Relaxed structures: amorphous Ge28As23Se35Te14

A learned potential made each cell by melting and quenching, and DFT then relaxed it at 0 K.

A cell of the glass, with its volume free (As22Ge27Se34Te14), relaxed in r2SCAN+rVV10:
97
Lattice="14.0119 0 0 0 14.0119 0 0 0 14.0119" pbc="T T T"
Te 5.557 2.428 0.356
As 12.065 9.549 0.46
Se 4.626 9.066 0.592
Te 5.423 12.35 0.663
Ge 5.838 7.112 0.941
Te 1.753 12.441 0.949
Ge 13.656 0.187 0.992
Ge 10.05 4.451 0.991
Te 13.787 6.445 1.005
Te 9.849 12.758 1.515
As 1.453 8.382 1.678
Ge 5.505 0.53 2.194
Se 1.476 2.157 2.268
Se 4.377 5.655 2.256
Se 7.74 7.558 2.292
Ge 6.018 3.901 2.421
Ge 8.153 5.195 2.443
Ge 2.98 0.227 2.48
As 13.513 9.657 2.491
Ge 5.819 10.194 2.492
Se 11.699 3.704 2.577
Se 8.98 1.648 3.489
Te 12.751 13.559 3.583
Se 12.369 7.942 3.726
As 0.625 11.618 3.874
Se 3.878 10.211 4.103
Se 1.407 5.083 4.15
Ge 0.621 1.31 4.358
Se 6.378 13.143 4.423
As 5.392 2.92 4.631
Ge 10.446 3.227 4.698
Se 8.756 5.34 4.779
Se 10.396 11.07 4.785
Se 2.381 13.74 4.835
Ge 7.244 1.271 5.04
As 5.251 7.001 4.982
Ge 11.917 9.412 5.469
Ge 6.474 4.895 5.641
As 13.568 4.876 5.662
Ge 3.012 6.102 5.695
Se 13.968 10.62 6.041
As 7.219 11.541 6.088
Ge 5.028 10.403 6.204
As 0.166 2.56 6.508
Se 1.773 7.901 6.601
Se 11.992 1.485 6.724
As 12.829 12.914 6.849
As 10.43 12.219 6.873
Se 5.639 8.209 7.048
As 8.22 0.976 7.309
Se 2.819 4.566 7.548
Te 11.12 8.046 7.455
Ge 0.805 5.936 7.632
Se 3.498 11.537 7.651
Se 4.375 1.521 8.003
Se 6.781 4.705 7.994
As 7.295 12.859 8.159
Ge 10.553 3.062 8.27
Ge 10.087 10.251 8.408
Ge 6.58 2.365 8.474
Ge 4.899 13.246 8.569
Se 1.398 0.007 8.826
Se 12.575 4.285 8.905
As 7.693 9.909 9.155
As 13.283 12.773 9.279
As 0.173 10.537 9.424
As 4.465 6.351 9.987
Ge 0.654 6.714 10.033
Se 8.125 7.74 10.049
Se 10.588 1.286 10.17
As 2.334 3.172 10.465
Se 9.332 4.873 10.549
Se 11.015 10.911 10.514
Te 2.706 8.16 10.643
Te 12.369 7.684 10.839
Se 6.798 2.25 10.863
Se 4.635 13.065 10.935
Ge 2.278 13.359 10.922
Ge 11.656 5.152 11.016
Ge 8.694 10.944 11.158
Ge 9.1 2.705 11.442
Te 13.087 1.435 11.474
Ge 5.99 7.893 11.465
As 4.234 4.444 11.602
As 0.894 4.76 11.627
Te 0.884 11.27 11.779
Se 8.06 13.148 11.833
Te 1.939 1.474 12.505
As 12.83 3.765 12.706
Se 6.592 5.99 13.041
Se 8.346 9.782 13.216
Te 2.594 5.318 13.523
As 0.179 8.492 13.473
Se 9.672 2.369 13.726
Se 10.737 6.228 13.736
Te 11.953 12.102 13.757
Ge 7.951 12.031 13.915

A cell of the glass, with its volume free (As24Ge29Se36Te14), relaxed in r2SCAN+rVV10:
103
Lattice="14.3477 0 0 0 14.3477 0 0 0 14.3477" pbc="T T T"
Se 0.25 1.262 0.314
Ge 4.118 7.541 0.344
Se 12.129 5.965 0.37
Ge 14.195 7.118 0.596
Se 2.914 5.301 0.704
As 9.267 0.315 1.014
Ge 11.261 13.287 1.21
Ge 4.325 3.268 1.32
Se 8.289 6.37 1.477
Se 14.103 9.32 1.606
Ge 7.979 3.946 1.764
As 4.629 10.551 1.915
Ge 13.422 14.257 1.884
Se 5.88 0.381 2.071
As 1.214 5.954 2.348
Se 7.011 10.934 2.26
Se 0.016 3.919 2.437
Ge 2.684 13.831 2.455
Se 4.378 8.301 2.664
Se 10.658 8.556 3.044
Se 10.466 12.227 3.191
Se 12.272 1.48 3.265
Se 10.567 4.742 3.327
Se 5.75 3.957 3.36
Se 0.381 12.876 3.355
Ge 6.37 12.841 3.52
Ge 12.972 8.766 3.648
Se 2.686 1.618 3.806
Ge 5.046 1.706 3.894
Te 3.976 11.982 4.227
Ge 12.879 4.264 4.391
Ge 10.165 6.751 4.516
Ge 10.933 14.233 4.471
Se 8.984 1.252 4.562
Se 3.209 5.883 4.829
As 13.551 6.71 4.957
Se 7.829 6.98 4.997
As 12.633 10.64 5.182
Ge 7.506 13.978 5.434
Se 2.057 9.357 5.49
Ge 14.284 14.27 5.652
Ge 1.486 7.108 6.02
Te 8.235 10.484 6.016
Se 5.659 0.996 6.086
As 4.269 4.221 6.248
Te 0.68 3.271 6.421
As 11.651 6.914 6.53
Se 11.949 13.576 6.459
Te 11.058 3.165 6.586
Ge 0.284 10.548 6.578
Se 5.212 8.17 6.688
As 8.099 5.503 6.914
As 11.476 9.365 7.013
Se 1.178 12.674 7.106
As 8.344 12.751 7.411
Ge 2.515 4.43 7.921
As 5.873 5.125 7.89
Ge 7.043 9.094 7.872
As 13.12 3.573 8.181
As 6.007 12.693 8.307
As 1.69 6.732 8.43
Te 9.272 2.107 8.596
Ge 3.8 8.064 8.617
Te 13.66 9.165 8.566
Ge 6.493 2.665 8.684
Te 8.678 7.258 8.819
Se 13.196 1.475 9.345
As 3.717 10.388 9.543
As 6.21 10.622 9.63
Te 2.789 2.696 9.756
Te 12.339 12.148 10.119
As 11.15 4.377 10.164
Te 9.6 11.808 10.343
Se 4.775 7.059 10.593
Te 6.516 13.982 10.599
Se 13.018 5.931 10.709
Se 6.597 3.807 10.907
Ge 3.806 14.166 11.123
As 12.43 2.566 11.378
Ge 3.961 9.095 11.633
As 10.509 1.038 11.741
Ge 4.107 4.031 11.671
Se 9.734 5.149 12.017
Se 0.629 10.743 11.958
Se 11.067 8.778 12.05
Ge 12.314 13.697 12.207
As 7.528 8.027 12.409
Ge 11.608 6.53 12.498
As 0.36 0 12.606
Ge 6.587 1.983 12.597
Se 4.049 1.722 12.813
Se 0.848 7.26 12.764
Ge 9.405 11.397 12.957
Te 5.909 9.987 13.194
As 2.134 9.208 13.292
Te 3.762 12.62 13.401
As 1.152 12.274 13.698
As 9.391 8.999 13.773
Se 11.721 11.745 13.776
Se 8.111 13.257 13.77
Te 10.063 2.378 13.981
Se 6.229 4.115 14.168
Ge 6.517 6.664 14.278

A cell of the glass, with its volume free (As22Ge27Se34Te14), relaxed in r2SCAN+rVV10:
97
Lattice="14.101 0 0 0 14.101 0 0 0 14.101" pbc="T T T"
Te 3.674 0.989 0.241
Se 11.556 6.906 0.187
Se 1.901 11.524 0.201
As 1.323 6.029 0.942
Te 13.734 2.518 1.154
As 6.409 3.891 1.477
Ge 2.919 9.344 1.492
Se 5.201 11.215 1.533
Ge 9.167 10.215 1.673
Ge 7.422 11.951 1.727
As 0.568 8.178 1.805
Ge 10.459 6.792 2.205
As 13.746 4.837 2.38
Se 10.627 0.827 2.545
As 3.16 5.209 2.498
Se 8.404 8.094 2.499
As 10.074 4.4 2.665
Se 11.111 11.193 2.701
As 7.243 2.307 3.198
Te 4.143 13.459 3.186
Ge 12.851 1.246 3.267
As 7.736 4.702 3.436
Se 3.859 7.235 3.523
Se 7.711 12.98 3.839
Te 0.265 13.329 3.765
Ge 10.084 13.035 3.858
As 1.408 4.161 4.002
Ge 1.558 7.897 3.975
Te 11.893 8.112 4.073
Se 3.212 1.576 4.172
Ge 5.343 2.31 4.816
Se 1.466 10.081 4.859
Ge 11.007 4.169 4.954
Se 5.238 10.26 5.166
Se 12.757 2.541 5.256
Ge 0.849 6.066 5.395
As 9.042 10.104 5.423
Ge 12.515 6.066 5.63
As 9.71 7.763 5.621
Ge 4.332 12.463 5.613
Se 5.157 4.459 5.838
Se 10.585 13.488 6.161
Te 9.079 3.764 6.579
As 0.402 13.191 6.584
Te 6.077 0.349 6.667
Ge 6.985 9.816 6.712
As 3.047 3.99 6.968
Se 7.028 7.431 7.144
Ge 10.347 11.288 7.104
As 3.581 7.975 7.202
As 1.735 9.758 7.232
Se 1.314 1.266 7.26
As 2.597 12.096 7.391
As 1.926 6.144 7.565
Te 11.381 7.319 7.663
Te 12.602 10.331 7.842
Se 13.257 4.318 8.57
Se 6.656 11.096 8.65
Ge 4.708 1.339 8.755
Ge 10.758 4.54 8.765
As 4.236 3.74 9.093
Ge 9.012 11.136 9.181
Te 12.853 13.22 9.192
As 2.424 0.491 9.259
Te 10.028 2.095 9.422
Ge 6.427 7.224 9.448
Se 7.381 5.025 9.814
Te 3.897 7.665 9.792
Se 0.114 7.771 10.216
Se 9.693 9.053 10.181
As 2.413 2.715 10.454
Ge 13.2 5.626 10.574
Se 2.168 11.082 10.581
As 13.324 1.388 10.747
Se 9.444 12.779 10.822
Te 6.147 0.882 10.894
Se 10.846 5.776 11.065
Ge 7.552 8.543 11.166
Ge 0.098 12.169 11.154
Se 11.135 1.672 11.708
Se 6.413 10.483 12.004
Ge 4.223 2.165 12.103
Ge 6.868 4.975 12.155
Se 12.704 10.658 12.234
Se 0.345 0.07 12.444
Se 13.944 4.494 12.461
As 13.878 8.614 12.479
Se 4.56 4.55 12.606
Ge 1.942 9.795 12.612
Ge 8.423 11.601 12.61
Se 7.551 7.079 13.05
Ge 11.507 4.451 13.243
Se 3.616 8.339 13.35
Se 9.81 9.865 13.537
Ge 4.215 12.474 13.531
Te 8.162 3.267 13.654
Se 7.989 13.423 14.058

A cell of the glass, with its volume free (As24Ge29Se36Te14), relaxed in r2SCAN+rVV10:
103
Lattice="14.2738 0 0 0 14.2738 0 0 0 14.2738" pbc="T T T"
Se 2.117 1.544 0.141
Se 7.358 3.112 0.211
As 4.232 4.658 0.854
Se 11.785 2.949 1.011
As 10.996 6.002 0.956
Se 10.166 8.29 1.034
Se 3.287 9.155 0.952
Se 0.634 12.047 0.999
As 14.019 4.018 1.059
Se 7.912 12.285 1.111
As 6.169 1.217 1.23
Se 4.129 12.644 1.525
Ge 3.853 2.269 1.554
As 2.196 5.69 1.665
As 13.365 6.307 1.721
As 5.799 6.222 2.017
Ge 7.589 4.532 2.137
As 8.006 10.154 2.345
Se 9.698 0.412 2.543
As 9.801 5.256 3.023
Te 12.865 9.688 3.035
Ge 11.57 1.768 3.067
Ge 0.455 2.891 3.172
Ge 11.178 12.056 3.183
Se 5.831 9.935 3.288
Se 13.671 0.753 3.401
As 3.12 7.086 3.599
Se 2.698 2.155 3.671
As 9.139 7.554 3.77
Te 6.649 2.969 4.025
Ge 13.406 6.254 4.198
Se 9.153 11.088 4.271
Te 2.38 11.403 4.332
Ge 8.757 1.473 4.492
Ge 11.538 7.935 4.589
Te 6.137 13.252 4.719
As 1.04 7.809 4.826
Se 10.73 2.69 5.137
Se 13.897 4.107 5.09
Ge 5.686 8.246 5.083
Te 3.636 5.039 5.165
Ge 0.042 10.257 5.33
Te 12.281 12.546 5.678
Se 7.874 7.192 5.75
As 4.5 0.534 6.099
As 8.242 14.009 6.136
Ge 3.431 11.206 6.659
Ge 12.633 0.788 6.802
Se 11.828 8.66 6.803
Ge 2.038 7.607 7.124
Se 7.354 3.471 7.217
Se 5.325 9.827 7.215
Ge 10.588 10.819 7.159
Ge 6.604 1.169 7.347
As 4.292 6.449 7.309
Ge 7.367 11.329 7.323
Se 10.731 5.001 7.831
Se 3.8 13.257 7.849
Se 1.822 9.919 8.016
Te 0.113 13.52 8.343
Se 0.305 3.041 8.388
As 3.878 4.185 8.417
Se 10.779 0.872 8.583
Se 8.235 9.442 8.69
Te 0.4 6.838 9.013
As 10.62 6.727 9.425
Ge 7.489 3.966 9.535
As 11.82 10.408 9.454
Ge 6.675 12.564 9.513
Se 6.43 0.707 9.629
Ge 1.71 4.627 9.578
Ge 11.392 3.409 9.667
Ge 0.598 1.274 9.969
Ge 12.752 12.505 10.128
Te 8.032 6.422 10.23
Ge 9.547 10.542 10.324
Se 5.242 4.109 10.413
Te 4.333 7.88 10.546
Se 2.805 0.976 10.631
Ge 1.929 8.982 10.618
Se 4.646 12.043 10.788
As 11.333 0.123 10.855
Se 9.039 2.877 11.006
Se 8.56 12.543 11.074
Se 0.421 12.199 11.511
Se 13.155 1.493 11.645
Te 11.78 5.653 11.627
Te 1.453 4.422 12.124
Se 9.19 8.94 12.053
Ge 9.203 5.069 12.424
Ge 3.427 2.51 12.489
As 5.449 10.582 12.507
As 4.266 6.262 12.757
Te 13.498 8.549 12.856
Se 5.928 0.337 13.231
As 3.078 10.342 13.168
Ge 11.09 9.319 13.372
Ge 13.744 11.126 13.409
Se 11.434 11.674 13.684
As 2.309 7.332 14.027
Te 6.445 7.274 13.97
As 2.57 12.722 13.967
Ge 5.892 12.394 14.166

A cell of the glass, with its volume free (As22Ge27Se34Te14), relaxed in r2SCAN+rVV10:
97
Lattice="14.0901 0 0 0 14.0901 0 0 0 14.0901" pbc="T T T"
Ge 4.909 6.604 0.144
As 11.514 0.68 0.161
Se 3.307 4.595 0.205
Ge 9.019 10.675 0.189
As 9.357 2.625 0.619
Te 5.553 12.692 0.593
As 8.637 6.449 0.963
Se 12.367 10.275 1.248
Se 7.721 1.101 1.401
Te 3.107 9.392 1.389
Ge 3.244 13.816 1.353
Ge 5.749 2.539 1.475
Ge 13.818 12.077 1.532
Ge 0.053 4.647 1.649
Ge 5.64 10.184 1.551
Se 0.498 2.283 1.761
Ge 12.158 7.185 2.133
As 12.339 1.66 2.306
As 8.785 4.384 2.379
Te 9.822 8.232 2.535
As 11.873 4.808 2.559
As 2.058 11.98 2.614
Se 4.054 1.429 2.849
Se 6.354 4.487 2.761
Se 9.608 11.922 3.026
As 1.556 6.006 3.071
Se 0.075 7.918 3.261
Ge 12.908 13.596 3.261
Se 6.393 9.769 3.776
As 6.513 13.352 4.053
As 7.905 11.406 4.662
Ge 11.205 12.54 4.69
Te 1.019 13.765 4.692
Se 7.868 1.111 4.784
Ge 12.571 4.655 4.919
Se 12.515 10.542 5.016
Te 1.061 4.637 5.249
Se 7.931 6.828 5.514
Se 4.136 6.191 5.555
As 11.671 2.522 5.843
Se 11.651 6.659 5.905
Ge 6.311 4.926 6.006
Te 2.2 9.809 6.053
Ge 0.322 11.521 6.069
Te 4.963 13.063 6.12
As 9.629 3.668 6.588
Ge 8.439 0.306 6.936
Se 10.656 13.431 6.856
Ge 0.492 7.63 6.953
Se 4.178 2.623 7.239
Se 10.374 9.517 7.318
Ge 7.321 7.716 7.573
Se 5.415 9.209 7.597
As 7.029 12.427 7.578
Ge 4.351 7.079 7.704
Ge 10.903 5.455 7.816
Se 0.826 1.614 7.942
Ge 12.685 2.499 8.104
As 2.216 3.634 8.249
Se 8.841 2.222 8.38
Te 13.63 12.342 8.426
Se 6.199 5.813 8.645
Se 12.954 4.741 8.87
Ge 11.902 10.425 9.007
Te 2.201 6.984 9.137
As 8.987 8.679 9.078
Se 13.478 8.564 9.221
Te 3.246 13.276 9.269
Ge 4.28 1.601 9.404
Ge 1.601 9.775 9.562
Se 9.973 6.563 9.698
Ge 5.857 12.943 9.695
As 11.662 1.227 10.028
Se 6.308 1.069 10.5
Se 3.093 3.303 10.532
Te 10.316 11.714 10.812
Te 13.963 1.864 11.256
As 10.834 3.276 11.319
As 6.429 11.17 11.304
Se 4.416 7.666 11.988
Ge 1.293 13.563 12
Se 1.221 9.992 12.09
As 10.003 9.503 12.239
Se 8.75 2.634 12.37
As 4.364 11.857 12.49
Te 8.062 12.797 12.544
Ge 3.414 9.58 12.841
Ge 12.424 9.637 12.883
Se 6.53 5.158 12.995
As 12.413 2.796 13.199
As 5.029 3.318 13.286
Se 10.281 5.984 13.328
Te 0.293 5.739 13.362
Se 2.695 0.922 13.464
Se 13.337 13.181 13.529
Ge 12.301 7.273 13.79
Se 6.995 9.24 13.954

A cell of the glass, with its volume free (As24Ge29Se36Te14), relaxed in r2SCAN+rVV10:
103
Lattice="14.4453 0 0 0 14.4453 0 0 0 14.4453" pbc="T T T"
Ge 2.42 8.359 0.092
Se 6.844 5.471 0.288
As 7.047 12.115 0.386
Se 2.302 0.542 0.492
Se 7.904 1.499 0.793
Se 12.951 0.645 1.108
Se 8.636 8.7 1.09
As 4.717 4.976 1.35
Ge 4.841 12.693 1.375
Ge 5.747 1.992 1.692
As 11.909 6.981 1.848
Ge 8.032 13.807 1.81
Ge 0.597 1.366 1.95
Ge 5.371 9.496 1.916
Se 0.464 12.021 1.999
Ge 7.565 6.802 2.088
Se 1.129 3.712 2.221
Se 12.17 9.372 2.183
As 7.588 10.496 2.303
Se 1.959 8.073 2.423
Se 10.318 13.332 2.381
As 4.777 0.131 2.953
Ge 1.765 10.343 3.044
Se 5.526 7.457 3.188
Se 5.611 3.679 3.334
Se 4.144 11.079 3.317
Se 8.999 5.657 3.589
Se 11.647 2.542 3.926
Se 13.196 6.483 3.873
Ge 10.288 0.596 4.009
As 6.904 13.747 3.987
As 0.628 0.184 4.164
Ge 12.909 8.789 4.358
Se 8.118 1.307 4.619
As 0.944 3.693 4.658
As 2.425 1.742 4.879
Ge 7.601 9.358 4.933
Ge 13.198 1.342 5.307
Te 0.448 10.352 5.278
Ge 8.431 7.038 5.476
Te 2.903 5.227 5.583
Se 9.528 10.707 5.689
Se 11.54 14.049 5.974
Ge 11.22 9.137 6.165
As 3.611 12.756 6.409
As 7.141 3.281 6.896
Se 10.377 7.053 6.902
Te 5.768 9.09 6.946
As 1.319 13.651 6.894
Te 6.561 5.964 7.007
As 4.721 0.45 7.224
Se 13.61 2.66 7.268
Se 13.619 6.361 7.326
As 2.424 1.433 7.355
Te 9.691 3.506 7.377
Ge 10.229 0.971 7.661
Ge 1.522 6.016 7.652
Se 8.353 13.992 7.915
Te 12.553 10.311 8.074
Se 2.053 8.313 8.161
Ge 14.122 8.33 8.632
As 3.636 11.724 8.729
Te 7.307 10.568 8.789
As 1.23 12.167 8.89
Te 6.166 2.904 9.311
Ge 13.825 1.455 9.375
Ge 4.388 13.94 9.489
Se 11.521 0.503 9.744
Ge 7.571 0.775 9.826
Se 4.744 6.651 9.754
Se 8.357 6.952 9.803
Te 1.953 4.552 9.876
Te 11.99 5.026 10.161
Ge 0.932 14.048 10.428
Ge 14.048 3.57 10.73
Te 9.597 11.63 10.651
Se 2.92 0.754 10.915
Ge 2.588 7.264 10.918
Se 13.807 7.921 10.955
As 6.366 9.755 11.131
Se 6.204 13.763 11.056
Ge 9.565 1.118 11.256
As 6.473 7.248 11.279
As 9.92 7.952 11.295
Se 2.646 10.251 11.284
Se 13.119 11.552 11.71
Ge 0.401 9.906 11.814
Se 9.095 3.162 12.284
As 8.557 9.869 12.29
Ge 11.018 4.621 12.525
Ge 14.283 13.458 12.579
Te 9.833 13.49 12.796
Ge 12.77 0.927 13.118
As 14.38 2.924 13.093
Se 9.752 6.523 13.279
Te 2.89 6.081 13.464
As 3.737 12.027 13.746
As 4.437 9.648 14.012
Se 0.357 9.465 14.131
As 12.593 4.06 14.341
Te 13.619 6.45 14.327
Se 4.478 2.991 14.396
Ge 1.46 12.766 14.38
